Relaxed crystal structures

Cu7Ag3 (P4/mmm), relaxed in r2SCAN:
{"group": "P4/mmm", "cell": {"a": 2.846, "c": 16.312}, "sites": [["Cu", "1a", 0, 0, 0], ["Cu", "2g", 0, 0, 0.1738], ["Cu", "2h", 0.5, 0.5, 0.0868], ["Cu", "2h", 0.5, 0.5, 0.2605], ["Ag", "1d", 0.5, 0.5, 0.5], ["Ag", "2g", 0, 0, 0.3704]]}

CaCu4Ag (Cmmm), relaxed in r2SCAN:
{"group": "Cmmm", "cell": {"a": 4.957, "b": 9.435, "c": 4.082}, "sites": [["Ca", "2a", 0, 0, 0], ["Cu", "4f", 0.25, 0.25, 0.5], ["Cu", "4i", 0, 0.3105, 0], ["Ag", "2c", 0.5, 0, 0.5]]}

Cu7Ag (P4/mmm), relaxed in r2SCAN:
{"group": "P4/mmm", "cell": {"a": 2.639, "c": 14.022}, "sites": [["Ag", "1a", 0, 0, 0], ["Cu", "2h", 0.5, 0.5, 0.1432], ["Cu", "2g", 0, 0, 0.262], ["Cu", "2h", 0.5, 0.5, 0.381], ["Cu", "1b", 0, 0, 0.5]]}
